Relaxed structures: amorphous Ge29In14Se40Te17

A learned potential made each cell by melting and quenching, and DFT then relaxed it at 0 K.

A cell of the glass, with its volume free (Ge29In14Se40Te17), relaxed in r2SCAN+rVV10:
100
Lattice="14.2251 0 0 0 14.2251 0 0 0 14.2251" pbc="T T T"
Ge 2.733 0.427 0.022
Se 12.453 4.279 0.096
In 0.916 7.011 0.099
In 4.424 4.692 0.351
Se 6.918 3.806 0.475
In 6.863 11.132 0.533
Te 7.519 13.792 0.905
Se 12.775 8.025 0.972
Te 9.361 9.912 1.044
Ge 10.568 12.379 1.056
Se 13.771 1.202 1.406
Se 5.407 7.204 1.635
Se 1.685 12.204 1.593
Ge 11.787 5.911 1.678
Te 1.953 4.952 1.786
Ge 3.81 8.969 1.772
Se 9.913 2.091 1.853
Se 9.438 6.209 1.867
Se 4.076 0.804 2.128
Se 5.073 10.856 2.435
Ge 0.075 13.523 2.667
In 12.267 2.603 3.014
In 8.088 3.764 2.985
Te 12.305 11.891 3.331
In 13.371 9.207 3.357
Ge 3.306 12.933 3.418
Se 12.82 5.121 3.662
Ge 2.54 1.94 3.847
Se 5.533 3.927 3.786
Te 1.938 8.739 3.801
Ge 9.703 9.287 3.803
Ge 1.541 6.091 4.342
Se 7.928 1.224 4.585
Te 7.515 8.044 4.737
Se 1.139 14.14 4.688
Se 9.024 11.625 4.8
Se 9.47 4.653 5.126
Se 11.871 1.65 5.444
Ge 5.968 2.295 5.423
Te 12.026 7.958 5.531
Se 3.996 1.058 5.714
Te 4.057 5.848 5.843
Se 4.346 10.139 6.156
In 6.982 10.446 6.22
Ge 9.415 2.411 6.295
Ge 12.667 3.725 6.696
Se 0.991 2.999 6.751
Ge 8.12 5.983 6.811
Ge 10.229 11.54 6.906
Se 0.934 10.488 7.071
In 12.468 10.127 7.208
Se 6.365 13.059 7.151
Se 0.344 6.602 7.302
Ge 4.015 8.095 7.257
Ge 2.159 4.977 7.589
Te 6.575 3.326 7.775
Ge 4.02 12.635 7.773
Se 9.839 13.735 7.872
Ge 1.703 8.414 8.04
Se 14.022 13.579 8.08
Se 10.223 6.192 8.185
Te 8.671 10.021 8.5
Se 11.686 2.654 8.772
In 1.309 1.397 8.901
Te 5.824 7.785 9.11
Ge 8.419 2.039 9.422
In 7.776 12.636 9.409
In 11.924 0.036 9.487
Te 3.962 0.776 9.471
In 0.518 11.402 9.631
Se 2.901 4.348 9.708
Se 4.764 11.378 9.988
In 5.385 5.115 10.061
Te 12.289 9.989 10.111
Ge 9.074 6.75 10.267
Se 1.587 8.775 10.374
Ge 12.84 6.137 10.567
Se 6.945 0.495 10.893
Ge 12.496 3.585 10.88
Te 7.903 4.197 11.031
Se 0.168 2.043 11.188
Ge 3.568 13.064 11.235
In 4.089 8.982 11.335
Ge 11.579 12.318 11.355
Se 9.209 12.056 11.802
Se 1.326 12.56 11.783
Se 10.893 6.753 11.955
Se 0.78 5.741 12.069
Te 10.924 1.711 12.159
Se 4.616 6.373 12.407
Se 6.427 9.607 12.598
Ge 8.629 0.107 12.73
Se 3.494 2.79 12.904
Ge 1.085 3.389 13.208
Se 4.672 13.364 13.268
Ge 6.579 7.364 13.645
Te 12.715 11.791 13.603
Ge 8.608 5.467 13.683
Te 2.369 9.427 13.846
Ge 10.203 3.429 14.038

A cell of the glass, with its volume free (Ge29In14Se40Te17), relaxed in r2SCAN+rVV10:
100
Lattice="14.2812 0 0 0 14.2812 0 0 0 14.2812" pbc="T T T"
Ge 13.976 13.312 0.063
Ge 10.897 9.052 0.245
Se 13.951 5.639 0.446
Te 11.265 0.153 0.581
Ge 4.189 8.895 0.618
Te 13.755 9.672 0.776
In 10.266 11.8 0.807
Ge 6.688 9.42 0.983
Se 7.47 11.721 1.061
Ge 8.83 3.614 1.156
Se 4.114 6.563 1.179
Se 7.833 1.481 1.47
Se 11.04 3.588 1.877
Se 10.835 7.215 1.902
Se 7.412 5.306 2.007
Ge 13.224 7.338 1.955
In 5.379 2.301 2.166
Se 4.278 14.147 2.219
Se 2.951 3.558 2.507
Ge 2.126 1.13 2.737
Te 2.976 9.788 2.738
Te 0.171 12.982 2.86
Ge 13.026 10.786 3.07
Ge 12.076 0.157 3.262
Se 13.522 2.271 3.32
Se 10.71 11.171 3.395
Te 7.147 8.831 3.483
In 4.564 7.629 3.657
Ge 5.826 11.486 3.664
Te 14.153 6.968 4.294
Se 7.737 12.807 4.676
Se 5.908 2.691 4.775
Ge 13.415 9.352 5.044
In 3.407 3.554 5.107
Se 9.278 5.178 5.191
Se 2.444 0.943 5.295
Ge 0.17 1.698 5.4
Ge 10.47 2.906 5.384
Se 3.672 6.243 5.697
Se 0.583 3.992 6.044
Te 4.75 10.675 6.202
Ge 7.197 4.146 6.353
Se 13.129 14.278 6.413
In 11.227 9.485 6.52
Se 0.939 9.853 6.475
Se 8.662 8.722 6.594
Ge 6.539 12.556 6.64
Se 8.49 2.03 6.923
Te 5.026 0.246 7.361
Ge 2.931 12.528 7.444
Se 11.758 3.648 7.521
In 9.8 6.428 7.503
Ge 5.049 5.987 7.865
Se 3.841 3.766 8.147
Ge 0.154 11.479 8.2
Te 11.64 11.678 8.185
Ge 1.409 4.263 8.317
Se 12.028 7.528 8.293
Ge 7.217 9.483 8.574
In 12.7 1.221 8.666
Ge 9.727 3.088 8.701
Ge 0.782 6.759 8.66
Te 7.966 12.142 8.776
Se 0.976 2.015 9.168
Se 3.216 7.41 9.187
Se 8.67 5.071 9.397
Se 3.46 11.421 9.57
In 5.96 14.083 10.026
Se 6.682 2.442 10.244
Se 8.882 8.545 10.22
Te 10.371 1.155 10.264
In 11.555 9.531 10.263
Te 0.139 9.771 10.499
In 4.167 2.909 10.857
Se 3.514 0.368 10.991
Ge 0.165 5.927 11.023
Se 13.542 13.673 10.983
In 1.58 12.361 11.154
Te 12.546 4.12 11.405
Ge 3.743 6.91 11.483
Se 6.009 6.348 11.575
In 14.223 1.86 11.697
Se 6.073 10.56 11.914
Te 10.287 11.587 12.035
Ge 8.311 9.912 12.072
Te 2.318 4.791 12.172
Se 7.549 13.78 12.262
Se 11.479 7.705 12.482
Te 2.904 9.101 12.646
In 7.202 1.991 12.896
Ge 14.007 7.581 12.908
Se 8.766 4.092 13.072
Ge 5.859 12.5 13.488
Se 2.2 12.119 13.728
Se 4.914 2.982 13.75
Ge 3.554 14.238 13.849
Se 8.311 8.253 13.885
In 6.182 5.343 13.992
Ge 11.439 5.233 14.231
Te 0.953 1.515 14.268

A cell of the glass, with its volume free (Ge29In14Se40Te17), relaxed in r2SCAN+rVV10:
100
Lattice="14.2825 0 0 0 14.2825 0 0 0 14.2825" pbc="T T T"
Ge 0.414 1.123 0.407
Ge 4.534 3.015 0.496
Te 8.267 5.205 0.5
Ge 5.928 8.441 0.653
Se 1.088 10.081 1.018
Se 9.371 11.56 0.98
Se 12.737 13.19 1.098
In 13.993 7.558 1.245
Te 12.578 4.844 1.414
Te 8.43 1.414 1.595
Ge 3.756 5.446 1.819
In 5.526 13.778 2.04
Te 2.062 13.931 2.015
Ge 7.192 6.947 2.052
Se 5.045 10.258 2.068
Ge 13.86 2.627 2.296
Ge 9.195 13.364 2.526
Se 1.856 6.742 2.861
In 2.791 9.151 2.889
In 0.205 11.849 2.944
Se 4.915 2.208 3.017
Se 8.809 8.393 3.111
Ge 11.581 13.714 3.131
Te 11.713 1.981 3.626
Se 12.94 8.505 3.655
Te 5.436 6.258 3.823
Ge 2.912 1.325 3.914
In 7.044 10.204 3.923
Te 1.361 3.385 4.132
Se 7.602 12.74 4.165
Se 9.771 4.988 4.375
Se 12.593 12.289 4.682
Se 1.773 10.593 4.802
In 11.758 6.603 4.984
Ge 8.181 6.839 5.328
Ge 0.572 8.365 5.489
Se 9.052 1.298 5.717
Se 3.233 14.057 5.746
Se 13.697 5.435 6.272
Se 6.146 9.58 6.291
In 13.46 2.132 6.472
Se 10.11 8.108 6.469
In 9.573 3.641 6.725
Te 9.813 11.6 7.23
Te 5.424 2.954 7.262
Se 4.243 6.616 7.404
Se 6.522 13.508 7.505
Ge 8.864 14.017 7.484
Te 13.361 9.25 7.643
Ge 7.254 11.232 7.582
Ge 3.755 0.992 7.842
Se 7.865 5.346 7.846
Se 12.871 13.449 7.958
Ge 3.03 4.638 8.208
Te 2.772 11.737 8.241
Ge 13.467 6.737 8.286
Ge 2.428 8.107 8.279
Se 1.562 1.836 8.531
Se 11.457 3.362 8.5
Ge 9.651 6.823 8.477
Ge 11.549 5.569 9.344
In 0.91 13.581 9.257
Ge 5.985 7.897 9.372
Se 1.148 6.277 9.529
Se 9.508 0.612 9.602
Ge 11.692 13.988 9.906
Te 9.618 8.861 10.027
In 5.795 2.919 10.072
Te 6.748 10.602 10.074
Ge 4.121 10.921 10.343
Te 4.461 0.397 10.484
Se 3.751 8.499 10.529
Se 3.763 4.505 10.725
Se 13.945 3.214 11.037
Se 7.038 6.485 11.219
Te 11.463 11.709 11.304
In 2.304 2.274 11.383
Se 0.602 10.067 11.369
Ge 12.888 1.105 11.555
Ge 13.338 8.044 11.598
Se 7.839 3.176 11.677
Se 10.954 5.503 11.673
Se 0.591 14.011 11.87
Se 8.024 13.134 12.254
Ge 9.041 7.521 12.41
Te 3.638 11.806 12.718
Ge 6.115 4.941 13.046
In 13.2 4.851 12.964
Ge 2.382 9.388 13.006
Se 0.722 6.754 13.051
Ge 13.546 11.181 13.172
In 7.391 1.161 13.261
Se 11.293 1.481 13.252
Se 7.134 9.563 13.264
Se 4.837 0.8 13.548
In 10.486 13.234 13.455
Te 11.933 8.962 13.836
Se 2.116 3.026 14.034
Se 4.3 6.948 14.1
Ge 6.989 11.927 14.21

A cell of the glass, with its volume free (Ge29In14Se40Te17), relaxed in r2SCAN+rVV10:
100
Lattice="14.3011 0 0 0 14.3011 0 0 0 14.3011" pbc="T T T"
Se 6.718 5.653 0.317
Ge 13.148 13.413 0.44
Te 10.91 3.952 0.617
Te 4.659 9.779 0.789
Ge 8.499 11.535 0.787
Ge 10.825 8.017 1.083
Se 4.698 13.867 1.082
In 2.626 1.342 1.234
Se 0.831 9.611 1.419
Te 2.795 6.108 1.591
Ge 10.509 0.893 1.901
Se 0.506 2.957 1.975
Se 8.625 13.64 2.273
In 6.508 1.184 2.402
Ge 2.893 8.601 2.378
In 5.495 5.049 2.632
In 11.121 5.868 2.639
Se 11.405 9.751 2.691
Se 13.685 6.386 2.837
Se 12.434 13.606 2.778
Se 4.333 2.749 2.972
Ge 7.515 8.053 2.993
Ge 13.557 8.738 3.167
Se 7.915 3.423 3.363
In 14.133 1.108 3.789
Te 2.237 13.977 3.776
Se 5.634 7.085 4.232
Se 9.192 6.423 4.277
Se 7.838 9.994 4.582
Te 12.634 3.406 4.825
Ge 2.734 9.287 4.808
Te 0.368 10.498 4.917
Te 6.033 13.983 5.032
Ge 10.02 8.645 5.28
Ge 3.835 1.41 5.442
Se 4.129 11.056 5.419
Ge 7.517 3.271 5.68
Se 10.126 0.453 5.816
Se 2.283 5.398 5.755
Se 13.518 14.004 6.242
Ge 7.853 0.991 6.338
Se 12.472 7.375 6.255
Se 5.439 3.922 6.478
In 14.097 5.311 6.483
In 6.053 9.608 6.488
Ge 2.825 7.554 6.607
Te 11.05 11.297 6.713
Ge 1.238 12.628 6.667
Ge 11.25 2.363 6.775
Te 9.504 4.336 7.158
In 13.358 9.69 7.516
Se 8.901 7.907 7.577
Ge 1.272 1.826 7.718
Se 4.853 7.735 7.892
Te 3.07 14.141 7.91
Se 1.232 8.002 8.324
Ge 9.388 10.107 8.295
Se 7.315 11.351 8.274
Ge 11.233 6.708 8.497
Ge 12.556 13.339 8.511
Se 7.342 0.828 8.669
Se 0.213 11.774 8.832
In 5.349 2.803 8.94
Ge 12.424 2.575 9.034
Se 13.447 4.72 8.996
Te 2.639 3.44 9.49
Se 14.117 1.033 9.646
In 8.77 2.929 9.577
Se 12.389 8.653 9.875
In 2.968 8.744 10.237
Te 6.831 4.65 10.499
Ge 10.414 9.882 10.488
Se 3.996 11.177 10.49
Se 10.929 2.335 10.846
In 6.563 10.75 10.772
Se 4.909 0.684 11.013
Se 10.432 12.17 11.088
Se 6.937 8.224 11.199
Te 10.082 5.831 11.345
Te 3.553 6.359 11.498
Ge 2.693 1.673 11.584
Ge 9.211 8.229 11.863
Te 0.999 9.892 12.044
Se 14.25 4.584 12.833
Ge 3.057 11.446 12.93
Ge 5.991 3.685 13.141
Ge 12.092 5.567 13.109
Se 6.909 11.959 13.1
In 6.061 0.152 13.257
Te 0.937 14.289 13.43
Se 12.436 7.992 13.519
Ge 10.447 12.16 13.538
Te 3.107 3.423 13.568
Se 11.124 0.234 13.793
In 4.641 7.18 13.902
Ge 0.738 7.791 13.865
Se 12.62 11.249 13.983
Se 7.638 2.017 14.182
Ge 13.43 2.613 14.187
Se 8.869 8.764 14.161

A cell of the glass, with its volume free (Ge29In14Se40Te17), relaxed in r2SCAN+rVV10:
100
Lattice="14.428 0 0 0 14.428 0 0 0 14.428" pbc="T T T"
Se 1.068 14.235 0.137
Se 6.377 0.175 0.19
Ge 6.857 2.577 0.224
Se 0.877 3.528 0.426
Se 11.824 13.487 0.394
Te 7.118 7.498 0.469
Se 3.143 6.999 0.648
Te 1.195 10.568 0.713
Te 8.721 11.175 0.996
Ge 11.6 1.5 1.244
Ge 12.981 4.097 1.191
Se 10.58 6.936 1.463
Ge 0.831 1.57 1.762
Ge 3.673 4.185 1.791
Se 4.85 10.419 1.762
Ge 13.882 12.498 1.879
Ge 10.16 13.101 2.05
Ge 4.967 7.88 2.105
In 1.231 7.979 2.099
In 8.762 4.947 2.176
Se 6.223 3.523 2.295
Se 9.491 0.897 2.435
Se 13.98 5.945 2.826
Ge 9.974 9.198 2.949
Se 13.373 1.334 3.106
Te 12.533 10.359 3.213
Te 2.932 1.818 3.277
In 6.972 11.294 3.271
Ge 11.651 6.199 3.443
Se 10.734 4.064 3.795
Te 1.725 12.852 3.778
In 3.45 10.707 3.949
Te 5.936 13.819 3.969
Se 3.354 5.368 4.093
Se 7.419 6.518 4.105
Ge 10.898 12.14 4.196
Se 1.599 8.952 4.56
Ge 1.494 3.703 4.769
Se 9.014 10.945 5.049
In 5.652 4.908 5.247
Se 11.357 7.722 5.224
Se 5.494 10.31 5.649
Se 9.608 0.787 5.979
Te 6.47 2.277 5.972
Ge 11.45 13.652 6.113
In 9.037 6.912 6.162
Ge 3.123 7.674 6.204
Ge 5.425 12.629 6.216
In 0.568 12.877 6.33
Se 13.391 0.504 6.446
Se 2.069 2.796 7.1
Te 0.904 6.324 7.137
Te 13.559 10.672 7.203
Se 9.339 4.589 7.268
In 4.197 1.321 7.399
Se 5.342 5.854 7.706
Te 3.165 13.146 7.661
Se 8.154 8.722 7.804
Ge 8.991 14.3 8.078
Se 3.132 9.382 8.18
Te 10.649 12.325 8.215
In 7.009 3.79 8.378
In 2.941 4.903 8.531
Te 6.58 13.377 8.507
Ge 0.615 8.632 8.821
Te 12.66 3.902 8.994
Se 12.236 8.309 9.479
Se 4.762 2.697 9.605
In 10.195 5.26 9.768
Ge 8.693 7.54 9.757
Ge 12.828 10.877 9.924
Ge 9.546 1.205 10.087
In 4.372 8.209 10.136
Ge 11.988 1.652 10.287
Te 13.574 14.029 10.324
Se 8.419 3.279 10.636
Ge 0.809 6.865 10.72
Se 6.572 6.677 10.83
Ge 14.183 4.64 11.046
Se 3.119 6.021 11.006
Se 0.864 10.667 10.974
Se 1.487 3.054 11.17
Ge 5.439 1.356 11.508
Se 9.004 9.214 11.511
Se 3.42 0.118 11.986
In 11.715 8.071 12.005
Te 4.997 10.066 12.117
Te 9.394 14.101 12.136
Ge 6.77 13.681 12.235
In 0.237 1.146 12.421
Se 10.661 5.72 12.462
Ge 6.913 8.398 12.513
Se 12.089 2.199 12.695
Se 14.42 7.424 13.003
Ge 14.371 9.848 12.977
Se 5.149 3.255 13.088
Ge 12.725 4.57 13.051
Se 12.082 10.317 13.236
Ge 3.795 1.086 14.2
Se 8.936 3.551 14.316

A cell of the glass, with its volume free (Ge29In14Se40Te17), relaxed in r2SCAN+rVV10:
100
Lattice="14.3018 0 0 0 14.3018 0 0 0 14.3018" pbc="T T T"
Se 6.725 10.846 0.338
Ge 9.987 4.384 0.397
Se 9.034 2.135 0.531
Ge 5.247 12.709 0.543
Te 1.208 13.09 0.462
Te 1.737 3.084 0.715
Te 12.681 4.095 0.754
Se 6.444 0.354 1.085
Ge 10.887 0.834 1.241
In 6.523 5.4 1.265
Te 10.123 12.679 1.277
Se 12.876 10 1.548
Ge 4.373 2.081 1.618
Te 5.28 7.919 1.681
Se 8.992 5.917 1.81
In 1.115 9.396 1.861
Ge 1.241 0.944 1.973
Ge 3.225 12.51 1.999
Ge 12.918 12.398 2.213
Te 1.045 6.587 2.271
Ge 12.172 2.29 2.751
Se 3.202 0.294 3.323
In 3.62 6.272 3.32
Se 2.84 10.666 3.382
Te 5.342 4.031 3.528
Se 11.696 6.984 3.496
Se 13.971 1.162 3.773
Se 9.311 10.84 3.774
In 11.62 9.551 4.073
Se 10.979 3.691 4.247
Te 8.395 0.669 4.376
Ge 13.801 6.044 4.593
Se 7.698 7.625 4.553
Se 12.887 11.812 4.683
Se 6.005 11.672 5.34
In 10.457 12.809 5.328
Ge 9.936 6.485 5.431
Se 3.893 7.95 5.412
Ge 10.102 2.061 5.783
Se 0.32 8.105 5.817
Se 2.324 4.456 5.965
In 8.171 9.989 6.019
Ge 6.069 7.114 6.322
Se 11.704 0.567 6.505
Se 10.664 8.595 6.57
In 7.141 13.711 6.639
Se 4.744 0.844 6.74
Te 2.255 11.547 6.935
Ge 2.268 6.733 7.024
Se 0.741 1.081 7.408
Ge 5.756 4.75 7.383
Te 13.023 5.077 7.528
Se 9.178 12.023 7.537
In 4.899 10.79 7.558
Ge 13.054 7.953 7.834
Ge 9.217 3.099 7.889
Ge 1.12 3.673 7.964
Se 8.213 5.211 8.015
Se 6.665 8.904 8.038
Se 12.956 11.172 7.985
Ge 5.519 2.395 8.507
In 2.915 14.13 8.463
Te 7.888 1.11 8.985
Ge 0.754 11.114 9.046
Se 5.353 12.768 9.328
Se 11.028 2.93 9.497
Se 4.996 5.843 9.531
Te 1.199 8.572 9.548
In 13.906 0.545 9.706
Ge 11.175 11.474 9.729
Ge 2.841 4.753 10.081
Ge 12.316 5.011 10.119
Te 10.14 8.234 10.259
Se 11.555 13.948 10.29
Te 3.689 2.045 10.475
Se 1.371 12.943 10.529
Se 4.238 9.501 10.926
Te 14.285 3.078 11.168
Ge 7.028 5.011 11.261
Ge 5.254 11.53 11.352
Ge 9.837 2.465 11.74
Se 8.794 12.892 11.72
Se 12.814 10.831 11.953
Ge 8.423 8.871 12.118
In 0.932 7.993 12.291
In 6.666 0.981 12.443
Se 9.713 4.896 12.378
Ge 11.596 8.806 12.379
Ge 7.41 11.114 12.357
Se 6.892 7.14 12.649
Te 2.741 5.873 12.708
Se 4.205 13.174 12.734
Ge 12.235 2.583 12.768
In 11.191 12.753 12.855
Se 12.972 7.073 13.112
In 4.309 8.207 13.302
Te 5.668 3.866 13.413
Se 2.098 9.843 13.758
Se 12.751 0.515 13.922
Se 9.918 9.125 14.002
